Relaxed structures: Ge/GaP on GaAs0.5P0.5(110)

Each layer is strained to the substrate's lattice, and an alloy is one quasirandom cell.

A superlattice of the two layers (Ga8Ge16P8), relaxed in r2SCAN:
32
Lattice="3.9195 0 0 0 5.543 0 0 0 31.3544" pbc="T T T"
Ge 0 0.061 1.005
Ge 1.96 4.179 0.968
Ge 0 1.48 2.999
Ge 1.96 2.895 3.03
Ge 0 0.11 5.021
Ge 1.96 4.243 5.05
Ge 0 1.472 7.043
Ge 1.96 2.882 7.066
Ge 0 0.11 9.062
Ge 1.96 4.244 9.085
Ge 0 1.472 11.078
Ge 1.96 2.882 11.107
Ge 0 0.124 13.099
Ge 1.96 4.251 13.129
Ge 1.96 2.832 15.124
Ge 0 1.407 15.16
P 1.96 4.103 17.104
Ga 0 5.467 17.087
P 0 1.299 19.008
Ga 1.96 2.654 18.983
P 1.96 4.077 20.879
Ga 0 5.442 20.903
P 0 1.307 22.801
Ga 1.96 2.673 22.783
P 1.96 4.079 24.682
Ga 0 5.444 24.701
P 0 1.306 26.605
Ga 1.96 2.671 26.58
P 1.96 4.07 28.476
Ga 0 5.425 28.5
P 0 1.331 30.38
Ga 1.96 2.696 30.397
